Relaxed structures from a DFT study of a free-standing 0.62 nm thick (010) film of TiSi2 (Fddd); with a the shortest axis and c the longest, 9 atomic layers, both faces Si-terminated and cut 0.72 Å above the next Ti layer

They can include metastable forms, forms that only their symmetry keeps from distorting, and reference structures, such as a clean host or a free molecule. Many lattices were held, and may come from another functional.

A film (6 Si and 3 Ti atoms), relaxed in PBEsol:
9
Lattice="4.7813 0 0 2.3906 4.2622 0 0 0 20.6" pbc="T T F"
Si 3.828 2.459 7.699
Ti 4.695 0.114 8.376
Si 1.224 2.166 8.932
Si 4.7 4.257 9.406
Ti 3.502 2.138 10.275
Si 4.7 0.019 11.136
Si 1.224 2.114 11.608
Ti 4.694 4.163 12.168
Si 3.843 1.81 12.848

A film (6 Si and 3 Ti atoms), relaxed in PBEsol:
9
Lattice="4.7813 0 0 2.3906 4.2622 0 0 0 20.6" pbc="T T F"
Si 3.586 2.131 7.726
Ti 0 0 8.414
Si 1.195 2.131 8.966
Si 2.391 0 9.388
Ti 3.586 2.131 10.3
Si 0 0 11.212
Si 1.195 2.131 11.634
Ti 2.391 0 12.186
Si 3.586 2.131 12.874

A film (6 Si and 3 Ti atoms), relaxed in r2SCAN:
9
Lattice="4.7813 0 0 2.3906 4.2622 0 0 0 20.6" pbc="T T F"
Si 3.877 2.487 7.677
Ti 4.685 0.112 8.359
Si 5.987 2.162 8.951
Si 4.687 4.259 9.382
Ti 3.488 2.138 10.275
Si 4.687 0.017 11.16
Si 1.206 2.116 11.59
Ti 4.685 4.166 12.184
Si 3.888 1.784 12.87
